Relaxed structures from a DFT study of these cases:
- tricarbonyl(trimethylenemethane)ruthenium adsorbed on a full inhibitor layer of ethanol (bound by EtOH + OH* → C2H5O* + H2O; 4.7 per nm²) on amorphous Ta2O5 with 4.7 OH per nm²
- the reaction [C2H5O]* + Ru(tmm)(CO)3 → [C2H5O]Ru(tmm)(CO)2* + CO (Ru(tmm)(CO)3 = tricarbonyl(trimethylenemethane)ruthenium) at a full inhibitor layer of ethanol (bound by EtOH + OH* → C2H5O* + H2O; 4.7 per nm²) on amorphous Ta2O5 with 4.7 OH per nm²
- the reaction Ru(tmm)(CO)3 → Ru(tmm)(CO)2* + CO (Ru(tmm)(CO)3 = tricarbonyl(trimethylenemethane)ruthenium) at a full inhibitor layer of ethanol (bound by EtOH + OH* → C2H5O* + H2O; 4.7 per nm²) on amorphous Ta2O5 with 4.7 OH per nm²
- tricarbonyl(trimethylenemethane)ruthenium adsorbed on a full inhibitor layer of ethanol (bound by EtOH + OH* → C2H5O* + H2O; 4.7 per nm²), less one molecule per cell, on amorphous Ta2O5 with 4.7 OH per nm²
- the reaction O-H* + Ru(tmm)(CO)3 → O-Ru(CO)3(tmm·H)* (Ru(tmm)(CO)3 = tricarbonyl(trimethylenemethane)ruthenium) at a full inhibitor layer of ethanol (bound by EtOH + OH* → C2H5O* + H2O; 4.7 per nm²), less one molecule per cell, on amorphous Ta2O5 with 4.7 OH per nm²
- the reaction [C2H5O]* + Ru(tmm)(CO)3 → [C2H5O]Ru(tmm)(CO)2* + CO (Ru(tmm)(CO)3 = tricarbonyl(trimethylenemethane)ruthenium) at a full inhibitor layer of ethanol (bound by EtOH + OH* → C2H5O* + H2O; 4.7 per nm²), less one molecule per cell, on amorphous Ta2O5 with 4.7 OH per nm²
- the reaction Ru(tmm)(CO)3 → Ru(tmm)(CO)2* + CO (Ru(tmm)(CO)3 = tricarbonyl(trimethylenemethane)ruthenium) at a full inhibitor layer of ethanol (bound by EtOH + OH* → C2H5O* + H2O; 4.7 per nm²), less one molecule per cell, on amorphous Ta2O5 with 4.7 OH per nm²

They can include metastable forms and reference structures, such as a clean host or a free molecule. Learned potentials proposed many of the starting structures, and made any amorphous part.

A slab (C17H38O69RuTa24), relaxed in r2SCAN+rVV10 with the first 49 atoms held:
149
Lattice="11.1278 0 0 -0.443 11.4116 0 0 0 30" pbc="T T F"
H 3.724 9.519 6
H 2.882 7.387 6.176
O 2.842 9.295 6.318
O 2.924 6.495 6.567
H 0.595 9.244 6.573
H 1.854 0.684 7.546
O 0.745 9.534 7.479
H 6.773 5.905 7.679
O 9.882 7.999 7.74
O 7.698 6.181 7.752
O 4.599 10.291 7.785
O 2.536 0.328 8.125
O 4.84 5.154 8.054
Ta 2.679 9.712 8.248
Ta 3.183 6.081 8.387
O 7.596 0.341 8.471
O 9.711 10.951 8.577
H 5.228 4.593 8.747
O 1.61 5.16 8.701
O 10.525 2.332 8.774
O 10.202 5.142 8.752
Ta 9.133 6.652 8.841
O 3.209 7.957 8.753
Ta 5.841 0.005 9.033
O 1.934 2.64 8.963
Ta 10.502 9.309 9.037
O 4.866 1.625 9.154
Ta 9.224 1.087 9.33
Ta 0.371 3.85 9.551
O 7.918 2.576 9.663
O 1.227 9.525 9.707
Ta 3.028 1.444 9.814
O 8.508 8.423 9.819
O 3.427 10.754 9.916
O -0.254 7.551 10.129
O 3.652 5.793 10.381
O 8.093 5.995 10.474
O 5.946 4.169 10.618
O 5.814 10.594 10.649
Ta 7.89 4.029 10.814
O 9.86 3.814 10.904
O 9.649 0.663 11.041
O 5.704 8.032 10.97
O 10.435 9.963 11.014
O 1.763 1.004 11.234
O 3.557 2.826 11.165
O 1.224 3.877 11.188
Ta 7.494 7.897 11.373
O 2.809 8.551 11.393
Ta 4.319 4.607 11.554
Ta 0.814 8.404 11.554
Ta 4.371 9.524 11.599
Ta -0.191 11.393 12.208
O 1.227 6.751 12.415
O 7.704 9.415 12.457
O 3.787 11.232 12.5
O -0.042 2.017 12.572
O 8.004 3.508 12.584
Ta 1.946 2.731 12.716
O 10.201 8.097 12.719
O 0.997 9.972 12.726
O 2.906 4.629 12.936
O 5.38 5.472 12.91
Ta 10.039 3.59 12.967
O 9.932 5.434 13.018
O 7.681 6.835 13.018
O 4.813 9.02 13.335
O 3.577 2.337 13.695
O 9.725 11.098 13.692
O 1.665 0.88 13.775
O 0.762 3.932 13.798
Ta 3.526 0.418 14.079
Ta 1.748 5.851 14.071
Ta 9.644 7.031 14.092
Ta 8.194 10.188 14.146
O 6.742 11.388 14.215
Ta 6.486 5.932 14.34
O 2.988 7.25 14.311
O 9.397 3.17 14.756
O 0.144 6.671 14.951
O 8.649 8.513 14.968
O 2.956 10.126 15.006
Ta 4.051 8.57 15.145
O 8.34 5.705 15.18
O 6.322 4.292 15.329
O 5.612 7.206 15.27
O 4.884 0.836 15.466
O 2.349 5.045 15.676
Ta 8.086 3.809 15.924
O 5.607 9.699 15.973
Ta 6.599 0.381 16.062
H 0.994 2.78 16.085
H 3.448 3.376 16.056
O 8.088 10.853 16.142
H 0.014 0.115 16.19
O 7.395 2.081 16.363
H 6.235 9.115 16.415
C 2.705 4.014 16.553
H 0.84 8.874 16.765
O 3.428 8.112 16.868
C 1.482 3.211 16.96
C 10.592 0.225 17.128
H 10.212 1.247 17.183
H 9.373 9.613 17.155
C 9.009 10.644 17.217
H 3.188 4.458 17.432
H 10.487 6.34 17.383
H 0.758 3.851 17.472
H 1.76 2.396 17.634
O 8.764 4.249 17.598
H 2.01 6.855 17.612
H 8.842 6.954 17.617
C 1.34 8.909 17.736
C 2.424 7.851 17.81
O 6.309 0.056 17.917
H 1.771 9.904 17.861
H 0.158 0.067 17.956
H 5.135 2.601 18.014
O 6.168 6.217 17.976
C 9.673 6.441 18.104
H 4.448 10.017 18.219
H 8.46 10.765 18.154
H 0.597 8.747 18.52
C 9.243 5.093 18.634
H 6.696 8.967 18.613
C 5.701 5.567 18.795
H 2.881 7.834 18.808
C 5.225 10.55 18.777
H 10.022 7.055 18.938
H 3.6 2.307 18.981
C 4.641 2.605 18.977
H 10.08 4.574 19.109
H 7.27 2.934 19.186
H 8.443 5.193 19.375
C 6.2 9.562 19.384
H 4.739 11.13 19.57
H 5.669 8.872 20.045
H 6.966 10.076 19.967
C 6.73 2.949 20.124
C 5.415 2.394 20.158
Ru 5.043 4.442 20.194
C 3.229 5.046 20.201
O 2.122 5.342 20.192
H 7.327 2.929 21.028
H 3.667 2.268 21.439
C 4.705 2.573 21.387
C 5.697 5.523 21.631
H 5.258 2.542 22.317
O 6.102 6.136 22.509

A slab (C17H38O69RuTa24), relaxed in r2SCAN+rVV10 with the first 49 atoms held:
149
Lattice="11.1278 0 0 -0.443 11.4116 0 0 0 30" pbc="T T F"
H 3.724 9.519 6
H 2.882 7.387 6.176
O 2.842 9.295 6.318
O 2.924 6.495 6.567
H 0.595 9.244 6.573
H 1.854 0.684 7.546
O 0.745 9.534 7.479
H 6.773 5.905 7.679
O 9.882 7.999 7.74
O 7.698 6.181 7.752
O 4.599 10.291 7.785
O 2.536 0.328 8.125
O 4.84 5.154 8.054
Ta 2.679 9.712 8.248
Ta 3.183 6.081 8.387
O 7.596 0.341 8.471
O 9.711 10.951 8.577
H 5.228 4.593 8.747
O 1.61 5.16 8.701
O 10.525 2.332 8.774
O 10.202 5.142 8.752
Ta 9.133 6.652 8.841
O 3.209 7.957 8.753
Ta 5.841 0.005 9.033
O 1.934 2.64 8.963
Ta 10.502 9.309 9.037
O 4.866 1.625 9.154
Ta 9.224 1.087 9.33
Ta 0.371 3.85 9.551
O 7.918 2.576 9.663
O 1.227 9.525 9.707
Ta 3.028 1.444 9.814
O 8.508 8.423 9.819
O 3.427 10.754 9.916
O -0.254 7.551 10.129
O 3.652 5.793 10.381
O 8.093 5.995 10.474
O 5.946 4.169 10.618
O 5.814 10.594 10.649
Ta 7.89 4.029 10.814
O 9.86 3.814 10.904
O 9.649 0.663 11.041
O 5.704 8.032 10.97
O 10.435 9.963 11.014
O 1.763 1.004 11.234
O 3.557 2.826 11.165
O 1.224 3.877 11.188
Ta 7.494 7.897 11.373
O 2.809 8.551 11.393
Ta 4.321 4.61 11.557
Ta 0.817 8.401 11.558
Ta 4.372 9.52 11.605
Ta -0.194 11.394 12.208
O 1.244 6.755 12.432
O 7.715 9.416 12.45
O 3.787 11.227 12.498
O -0.044 2.019 12.56
O 8.005 3.507 12.582
Ta 1.944 2.729 12.709
O 10.217 8.1 12.733
O 1.001 9.976 12.722
O 2.905 4.627 12.937
O 5.379 5.476 12.923
Ta 10.045 3.596 12.955
O 9.931 5.442 13.001
O 7.679 6.841 13.021
O 4.798 9.004 13.346
O 3.574 2.33 13.682
O 9.724 11.108 13.696
O 1.653 0.882 13.767
O 0.758 3.93 13.793
Ta 3.513 0.414 14.07
Ta 1.743 5.836 14.086
Ta 9.643 7.024 14.091
Ta 8.195 10.187 14.144
O 6.718 11.346 14.207
Ta 6.48 5.948 14.357
O 2.971 7.243 14.366
O 9.403 3.181 14.743
O 0.136 6.637 14.963
O 8.643 8.51 14.963
O 2.941 10.129 15.004
O 8.341 5.711 15.176
Ta 4.036 8.58 15.171
O 5.608 7.216 15.31
O 6.313 4.332 15.364
O 4.864 0.839 15.453
O 2.372 4.983 15.662
H 1.58 2.404 15.904
H 3.822 3.563 15.853
Ta 8.099 3.805 15.916
O 5.573 9.706 16.033
Ta 6.576 0.385 16.051
O 8.056 10.839 16.145
H 11.071 0.205 16.256
O 7.395 2.076 16.272
C 2.982 3.974 16.423
H 0.77 8.784 16.406
H 6.267 9.123 16.363
C 1.999 2.88 16.793
O 3.371 8.159 16.893
C 10.502 0.279 17.186
H 10.074 1.281 17.247
H 9.373 9.635 17.154
C 8.963 10.646 17.234
H 3.383 4.433 17.335
H 10.618 6.191 17.34
H 2.503 2.118 17.395
H 1.17 3.287 17.375
H 1.919 6.833 17.426
C 1.125 8.844 17.437
H 4.972 5.881 17.526
O 8.813 4.178 17.576
H 1.47 9.861 17.622
C 2.244 7.85 17.676
O 6.293 0.156 17.916
H 0.061 0.144 18.024
H 0.289 8.632 18.107
H 3.24 11.206 18.081
H 9.165 6.738 18.202
H 8.389 10.719 18.164
H 5.221 3.525 18.303
C 10.061 6.116 18.276
C 5.533 6.18 18.401
H 5.834 7.221 18.426
H 5.18 9.719 18.511
H 10.574 4.043 18.593
C 9.689 4.683 18.569
H 2.549 7.859 18.73
C 5.185 10.759 18.86
C 3.761 11.243 19.039
C 6.317 5.217 19.107
H 10.689 6.499 19.083
C 5.767 3.898 19.162
H 4.191 0.861 19.404
H 9.175 4.594 19.528
O 1.786 4.83 19.55
H 6.266 3.149 19.765
C 2.873 5.069 19.824
H 3.23 10.61 19.753
H 5.737 10.804 19.805
C 6.887 5.686 20.333
Ru 4.666 5.467 20.352
H 7.231 6.712 20.391
H 7.389 4.98 20.983
C 4.293 7.214 21.023
O 4.115 8.289 21.375
C 4.573 4.507 22.004
O 4.564 3.911 22.98

A slab (C17H38O69RuTa24), relaxed in r2SCAN+rVV10 with the first 49 atoms held:
149
Lattice="11.1278 0 0 -0.443 11.4116 0 0 0 30" pbc="T T F"
H 3.724 9.519 6
H 2.882 7.387 6.176
O 2.842 9.295 6.318
O 2.924 6.495 6.567
H 0.595 9.244 6.573
H 1.854 0.684 7.546
O 0.745 9.534 7.479
H 6.773 5.905 7.679
O 9.882 7.999 7.74
O 7.698 6.181 7.752
O 4.599 10.291 7.785
O 2.536 0.328 8.125
O 4.84 5.154 8.054
Ta 2.679 9.712 8.248
Ta 3.183 6.081 8.387
O 7.596 0.341 8.471
O 9.711 10.951 8.577
H 5.228 4.593 8.747
O 1.61 5.16 8.701
O 10.525 2.332 8.774
O 10.202 5.142 8.752
Ta 9.133 6.652 8.841
O 3.209 7.957 8.753
Ta 5.841 0.005 9.033
O 1.934 2.64 8.963
Ta 10.502 9.309 9.037
O 4.866 1.625 9.154
Ta 9.224 1.087 9.33
Ta 0.371 3.85 9.551
O 7.918 2.576 9.663
O 1.227 9.525 9.707
Ta 3.028 1.444 9.814
O 8.508 8.423 9.819
O 3.427 10.754 9.916
O -0.254 7.551 10.129
O 3.652 5.793 10.381
O 8.093 5.995 10.474
O 5.946 4.169 10.618
O 5.814 10.594 10.649
Ta 7.89 4.029 10.814
O 9.86 3.814 10.904
O 9.649 0.663 11.041
O 5.704 8.032 10.97
O 10.435 9.963 11.014
O 1.763 1.004 11.234
O 3.557 2.826 11.165
O 1.224 3.877 11.188
Ta 7.494 7.897 11.373
O 2.809 8.551 11.393
Ta 4.321 4.61 11.558
Ta 0.816 8.401 11.558
Ta 4.372 9.52 11.605
Ta -0.194 11.394 12.209
O 1.243 6.755 12.432
O 7.714 9.416 12.451
O 3.786 11.228 12.496
O -0.045 2.02 12.561
O 8.006 3.507 12.582
Ta 1.944 2.729 12.709
O 10.216 8.1 12.733
O 1.001 9.975 12.722
O 2.905 4.627 12.936
O 5.379 5.474 12.924
Ta 10.044 3.596 12.956
O 9.931 5.442 13.001
O 7.679 6.841 13.021
O 4.799 9.006 13.345
O 3.573 2.33 13.683
O 9.723 11.108 13.696
O 1.652 0.881 13.766
O 0.758 3.93 13.794
Ta 3.511 0.413 14.069
Ta 1.743 5.835 14.086
Ta 9.643 7.024 14.092
Ta 8.195 10.187 14.144
O 6.719 11.348 14.206
Ta 6.481 5.948 14.358
O 2.973 7.243 14.358
O 9.403 3.181 14.744
O 0.137 6.637 14.963
O 8.643 8.509 14.963
O 2.94 10.128 15.001
O 8.342 5.711 15.176
Ta 4.034 8.579 15.167
O 5.607 7.217 15.309
O 6.313 4.333 15.367
O 4.862 0.838 15.451
O 2.377 4.986 15.661
H 1.568 2.416 15.914
H 3.818 3.557 15.86
Ta 8.099 3.805 15.918
O 5.569 9.706 16.033
Ta 6.574 0.384 16.051
O 8.052 10.835 16.146
H 11.069 0.192 16.297
O 7.395 2.075 16.272
C 2.98 3.978 16.428
H 0.775 8.824 16.418
H 6.264 9.123 16.363
C 1.988 2.893 16.802
O 3.364 8.155 16.886
C 10.489 0.256 17.221
H 9.355 9.615 17.155
C 8.947 10.626 17.243
H 10.065 1.26 17.289
H 3.386 4.437 17.337
H 2.483 2.132 17.411
H 1.16 3.311 17.378
H 10.618 6.185 17.352
H 1.9 6.836 17.409
H 4.972 5.914 17.536
C 1.129 8.857 17.45
O 8.807 4.18 17.579
C 2.238 7.847 17.67
H 1.484 9.866 17.659
O 6.286 0.155 17.914
H 0.038 0.107 18.065
H 0.29 8.639 18.115
H 3.219 11.302 18.124
H 9.163 6.743 18.203
H 8.363 10.69 18.167
C 10.055 6.117 18.285
H 5.276 3.589 18.376
C 5.522 6.251 18.404
H 5.797 7.3 18.402
H 5.109 9.735 18.485
H 10.555 4.042 18.62
C 9.673 4.686 18.581
H 2.547 7.838 18.723
C 5.162 10.767 18.855
C 6.329 5.328 19.137
H 10.679 6.499 19.095
C 3.763 11.306 19.071
C 5.811 3.998 19.227
H 4.243 0.919 19.447
H 9.146 4.604 19.534
O 1.811 4.835 19.569
H 6.329 3.278 19.85
C 2.887 5.111 19.85
H 3.222 10.687 19.79
H 5.733 10.77 19.791
Ru 4.668 5.568 20.373
C 6.884 5.845 20.351
H 7.201 6.881 20.38
H 7.405 5.17 21.02
C 4.248 7.319 21.004
O 4.038 8.393 21.343
C 4.595 4.649 22.049
O 4.599 4.088 23.045

A slab (C10H32O66Ta24), relaxed in r2SCAN+rVV10 with the first 49 atoms held:
132
Lattice="11.1278 0 0 -0.443 11.4116 0 0 0 27.5" pbc="T T F"
H 3.724 9.519 6
H 2.882 7.387 6.176
O 2.842 9.295 6.318
O 2.924 6.495 6.567
H 0.595 9.244 6.573
H 1.854 0.684 7.546
O 0.745 9.534 7.479
H 6.773 5.905 7.679
O 9.882 7.999 7.74
O 7.698 6.181 7.752
O 4.599 10.291 7.785
O 2.536 0.328 8.125
O 4.84 5.154 8.054
Ta 2.679 9.712 8.248
Ta 3.183 6.081 8.387
O 7.596 0.341 8.471
O 9.711 10.951 8.577
H 5.228 4.593 8.747
O 1.61 5.16 8.701
O 10.525 2.332 8.774
O 10.202 5.142 8.752
Ta 9.133 6.652 8.841
O 3.209 7.957 8.753
Ta 5.841 0.005 9.033
O 1.934 2.64 8.963
Ta 10.502 9.309 9.037
O 4.866 1.625 9.154
Ta 9.224 1.087 9.33
Ta 0.371 3.85 9.551
O 7.918 2.576 9.663
O 1.227 9.525 9.707
Ta 3.028 1.444 9.814
O 8.508 8.423 9.819
O 3.427 10.754 9.916
O -0.254 7.551 10.129
O 3.652 5.793 10.381
O 8.093 5.995 10.474
O 5.946 4.169 10.618
O 5.814 10.594 10.649
Ta 7.89 4.029 10.814
O 9.86 3.814 10.904
O 9.649 0.663 11.041
O 5.704 8.032 10.97
O 10.435 9.963 11.014
O 1.763 1.004 11.234
O 3.557 2.826 11.165
O 1.224 3.877 11.188
Ta 7.494 7.897 11.373
O 2.809 8.551 11.393
Ta 4.321 4.612 11.557
Ta 0.817 8.401 11.558
Ta 4.372 9.518 11.608
Ta -0.194 11.395 12.207
O 1.245 6.755 12.431
O 7.719 9.416 12.445
O 3.782 11.224 12.499
O -0.047 2.022 12.559
O 8.008 3.504 12.584
Ta 1.944 2.729 12.71
O 10.217 8.103 12.734
O 1.002 9.977 12.721
O 2.908 4.623 12.94
O 5.372 5.501 12.911
Ta 10.044 3.596 12.961
O 9.932 5.444 12.993
O 7.681 6.843 13.018
O 4.797 9.004 13.35
O 3.571 2.325 13.686
O 9.723 11.11 13.693
O 1.646 0.882 13.77
O 0.759 3.93 13.795
Ta 3.504 0.407 14.071
Ta 1.743 5.833 14.085
Ta 9.644 7.02 14.088
Ta 8.201 10.179 14.141
O 6.71 11.322 14.198
Ta 6.475 5.962 14.348
O 2.975 7.243 14.348
O 9.415 3.21 14.761
O 0.136 6.632 14.96
O 8.648 8.505 14.962
O 2.93 10.124 15.009
O 8.33 5.717 15.171
Ta 4.026 8.574 15.171
O 6.299 4.32 15.317
O 5.606 7.219 15.316
O 4.856 0.828 15.453
O 2.372 5.002 15.67
H 3.877 3.642 15.872
Ta 8.063 3.808 15.9
Ta 6.572 0.372 16.035
H 1.646 2.469 16.046
O 5.558 9.706 16.045
O 8.063 10.836 16.135
H 11.113 0.133 16.186
O 7.399 2.062 16.22
H 6.236 9.118 16.398
C 3.051 4.058 16.458
H 0.724 8.63 16.531
C 2.113 2.952 16.907
O 3.366 8.138 16.887
C 10.549 0.262 17.112
H 10.147 1.277 17.126
H 9.37 9.637 17.166
C 8.984 10.66 17.215
H 3.482 4.576 17.326
H -0.151 5.451 17.268
H 2.669 2.198 17.471
H 1.316 3.346 17.543
H 2.012 6.748 17.498
C 1.121 8.714 17.544
O 8.597 4.219 17.626
C 2.301 7.78 17.729
H 1.419 9.749 17.713
O 6.335 0.164 17.909
H 9.796 6.592 17.922
H 0.109 0.148 17.954
H 3.362 10.814 17.996
H 8.428 10.782 18.149
C 10.407 5.718 18.16
H 0.329 8.46 18.252
C 9.538 4.574 18.623
H 5.489 9.685 18.605
H 2.659 7.81 18.767
H 10.138 3.687 18.853
H -0.017 5.991 18.949
C 5.313 10.733 18.876
C 3.824 10.996 18.967
H 4.079 0.62 19.258
H 8.972 4.841 19.52
H 3.361 10.334 19.702
H 5.806 10.924 19.836

A slab (C17H38O69RuTa24), relaxed in r2SCAN+rVV10 with the first 49 atoms held:
149
Lattice="11.1278 0 0 -0.443 11.4116 0 0 0 30" pbc="T T F"
H 3.724 9.519 6
H 2.882 7.387 6.176
O 2.842 9.295 6.318
O 2.924 6.495 6.567
H 0.595 9.244 6.573
H 1.854 0.684 7.546
O 0.745 9.534 7.479
H 6.773 5.905 7.679
O 9.882 7.999 7.74
O 7.698 6.181 7.752
O 4.599 10.291 7.785
O 2.536 0.328 8.125
O 4.84 5.154 8.054
Ta 2.679 9.712 8.248
Ta 3.183 6.081 8.387
O 7.596 0.341 8.471
O 9.711 10.951 8.577
H 5.228 4.593 8.747
O 1.61 5.16 8.701
O 10.525 2.332 8.774
O 10.202 5.142 8.752
Ta 9.133 6.652 8.841
O 3.209 7.957 8.753
Ta 5.841 0.005 9.033
O 1.934 2.64 8.963
Ta 10.502 9.309 9.037
O 4.866 1.625 9.154
Ta 9.224 1.087 9.33
Ta 0.371 3.85 9.551
O 7.918 2.576 9.663
O 1.227 9.525 9.707
Ta 3.028 1.444 9.814
O 8.508 8.423 9.819
O 3.427 10.754 9.916
O -0.254 7.551 10.129
O 3.652 5.793 10.381
O 8.093 5.995 10.474
O 5.946 4.169 10.618
O 5.814 10.594 10.649
Ta 7.89 4.029 10.814
O 9.86 3.814 10.904
O 9.649 0.663 11.041
O 5.704 8.032 10.97
O 10.435 9.963 11.014
O 1.763 1.004 11.234
O 3.557 2.826 11.165
O 1.224 3.877 11.188
Ta 7.494 7.897 11.373
O 2.809 8.551 11.393
Ta 4.329 4.623 11.556
Ta 0.806 8.402 11.573
Ta 4.361 9.526 11.599
Ta -0.214 11.393 12.222
O -0.041 2.01 12.54
O 1.307 6.785 12.484
O 7.729 9.393 12.469
O 3.792 11.189 12.53
O 7.997 3.51 12.585
Ta 1.954 2.715 12.701
O 1.004 9.986 12.714
O 10.255 8.084 12.77
O 2.919 4.612 12.936
O 9.953 5.434 12.936
O 5.352 5.598 12.86
Ta 10.058 3.579 12.956
O 7.703 6.832 12.996
O 4.776 8.979 13.382
O 3.578 2.303 13.669
O 9.691 11.097 13.698
O 1.631 0.884 13.783
O 0.761 3.919 13.782
Ta 3.482 0.397 14.094
Ta 1.762 5.791 14.102
Ta 9.658 6.945 14.084
Ta 8.212 10.102 14.199
Ta 6.471 5.992 14.317
O 6.578 11.055 14.284
O 2.926 7.246 14.549
O 9.425 3.154 14.714
O 0.123 6.512 14.979
O 8.681 8.44 14.973
O 2.868 10.084 14.982
O 8.299 5.652 15.115
O 6.207 4.307 15.169
Ta 4.068 8.613 15.159
O 5.629 7.271 15.292
O 4.764 0.794 15.521
O 2.422 4.889 15.629
Ta 7.927 3.66 15.742
H 3.956 3.592 15.934
O 7.289 1.936 15.984
Ta 6.451 0.147 16.089
O 8.032 10.753 16.163
H 10.663 11.405 16.262
H 0.834 8.979 16.38
C 3.353 4.308 16.502
O 5.219 9.752 16.455
H 1.854 6.702 16.738
H 4.028 5.095 16.868
O 3.3 8.122 17.018
C 10.523 0.127 17.176
H 10.143 1.151 17.184
H -0.173 4.997 17.213
H 9.302 9.515 17.189
H 1.944 2.882 17.286
C 8.938 10.546 17.25
C 2.054 7.533 17.406
C 0.912 8.522 17.369
O 8.398 4.133 17.478
H 8.778 6.145 17.648
H 5.416 6.967 17.625
H -0.022 7.994 17.575
C 2.653 3.625 17.658
H 0.061 0 18.033
O 6.607 0.437 17.99
H 6.755 8.018 18.14
H 1.026 9.314 18.113
C 10.522 4.99 18.217
C 9.031 5.214 18.168
H 8.375 10.655 18.18
H 8.099 1.823 18.271
H 5.869 2.953 18.335
H 3.382 3.114 18.29
H 2.11 4.346 18.27
C 3.212 10.822 18.315
O 3.026 0.353 18.433
H 2.179 7.114 18.41
C 5.807 7.567 18.447
Ru 4.394 9.227 18.428
H 10.75 4.033 18.69
C 7.257 1.39 18.814
H -0.13 5.781 18.802
H 5.033 4.927 19.108
C 6.283 2.471 19.223
H 8.588 5.255 19.166
C 5.59 10.006 19.637
H 7.654 0.876 19.694
H 3.877 6.077 19.725
C 5.922 6.777 19.691
H 5.458 2.054 19.805
H 6.786 3.232 19.823
C 4.893 5.699 19.869
C 3.517 8.622 19.934
H 7.651 7.727 20.46
O 6.287 10.339 20.48
C 6.885 6.971 20.601
H 4.951 5.23 20.852
O 2.95 8.294 20.875
H 6.927 6.388 21.514

A slab (C10H32O66Ta24), relaxed in r2SCAN+rVV10 with the first 49 atoms held:
132
Lattice="11.1278 0 0 -0.443 11.4116 0 0 0 27.5" pbc="T T F"
H 3.724 9.519 6
H 2.882 7.387 6.176
O 2.842 9.295 6.318
O 2.924 6.495 6.567
H 0.595 9.244 6.573
H 1.854 0.684 7.546
O 0.745 9.534 7.479
H 6.773 5.905 7.679
O 9.882 7.999 7.74
O 7.698 6.181 7.752
O 4.599 10.291 7.785
O 2.536 0.328 8.125
O 4.84 5.154 8.054
Ta 2.679 9.712 8.248
Ta 3.183 6.081 8.387
O 7.596 0.341 8.471
O 9.711 10.951 8.577
H 5.228 4.593 8.747
O 1.61 5.16 8.701
O 10.525 2.332 8.774
O 10.202 5.142 8.752
Ta 9.133 6.652 8.841
O 3.209 7.957 8.753
Ta 5.841 0.005 9.033
O 1.934 2.64 8.963
Ta 10.502 9.309 9.037
O 4.866 1.625 9.154
Ta 9.224 1.087 9.33
Ta 0.371 3.85 9.551
O 7.918 2.576 9.663
O 1.227 9.525 9.707
Ta 3.028 1.444 9.814
O 8.508 8.423 9.819
O 3.427 10.754 9.916
O -0.254 7.551 10.129
O 3.652 5.793 10.381
O 8.093 5.995 10.474
O 5.946 4.169 10.618
O 5.814 10.594 10.649
Ta 7.89 4.029 10.814
O 9.86 3.814 10.904
O 9.649 0.663 11.041
O 5.704 8.032 10.97
O 10.435 9.963 11.014
O 1.763 1.004 11.234
O 3.557 2.826 11.165
O 1.224 3.877 11.188
Ta 7.494 7.897 11.373
O 2.809 8.551 11.393
Ta 4.32 4.61 11.554
Ta 0.816 8.401 11.559
Ta 4.372 9.524 11.609
Ta -0.198 11.394 12.208
O 1.247 6.754 12.433
O 7.725 9.404 12.454
O 3.779 11.221 12.5
O -0.052 2.019 12.555
O 8.002 3.503 12.584
Ta 1.939 2.73 12.708
O 10.226 8.096 12.738
O 1.002 9.979 12.718
O 2.906 4.627 12.936
O 5.369 5.506 12.904
Ta 10.039 3.586 12.965
O 9.933 5.435 12.99
O 7.687 6.838 13.019
O 4.815 9.017 13.361
O 3.559 2.325 13.677
O 9.715 11.101 13.69
O 1.632 0.883 13.772
O 0.755 3.927 13.798
Ta 3.486 0.401 14.07
Ta 1.747 5.83 14.085
Ta 9.653 7.006 14.086
Ta 8.21 10.153 14.165
O 6.655 11.237 14.202
Ta 6.474 5.963 14.34
O 2.948 7.266 14.369
O 9.402 3.183 14.754
O 0.136 6.615 14.968
O 8.673 8.492 14.972
O 2.921 10.115 14.982
O 8.327 5.697 15.171
Ta 4.041 8.572 15.164
O 6.285 4.318 15.306
O 5.606 7.226 15.294
O 4.822 0.862 15.45
O 2.394 5 15.661
H 3.84 3.589 15.917
Ta 8.044 3.794 15.887
Ta 6.535 0.352 16.001
H 1.577 2.489 16.044
O 8.084 10.873 16.104
O 7.348 2.055 16.212
O 5.47 9.763 16.18
H 11.076 0.285 16.253
C 3.015 4.043 16.477
H 0.857 9 16.526
C 2.022 2.98 16.911
O 3.398 8.139 16.895
H 5.548 9.482 17.099
H 9.41 9.671 17.103
C 10.505 0.323 17.184
C 8.98 10.674 17.198
H 10.067 1.32 17.272
H 1.861 6.871 17.324
H 3.441 4.555 17.351
H 10.613 5.986 17.373
H 2.524 2.225 17.521
H 1.211 3.42 17.498
O 8.607 4.187 17.609
C 1.219 8.922 17.553
H 9.105 6.846 17.717
C 2.264 7.83 17.67
H 1.64 9.887 17.838
O 6.438 0.172 17.928
H 0.065 0.17 18.019
C 9.864 6.186 18.142
H 8.395 10.713 18.121
H 5.449 2.666 18.201
H 0.371 8.703 18.206
C 9.247 4.904 18.649
H 2.583 7.709 18.712
H 7.648 1.622 18.751
C 6.71 1.093 18.967
H 10.35 6.704 18.971
C 5.578 2.09 19.12
H 10.01 4.245 19.077
H 4.641 1.572 19.334
H 8.498 5.101 19.421
H 6.849 0.527 19.895
H 5.786 2.784 19.937
